Relaxed crystal structures

Ti5Si4 (Pnma), relaxed in PBEsol:
{"group": "Pnma", "cell": {"a": 6.453, "b": 12.553, "c": 6.575}, "sites": [["Ti", "4c", 0.1645, 0.25, 0.0051], ["Ti", "8d", 0.003, 0.095, 0.6763], ["Ti", "8d", 0.1583, 0.6264, 0.8278], ["Si", "4c", 0.0397, 0.25, 0.3936], ["Si", "4c", 0.3016, 0.25, 0.6449], ["Si", "8d", 0.1759, 0.0383, 0.0342]]}
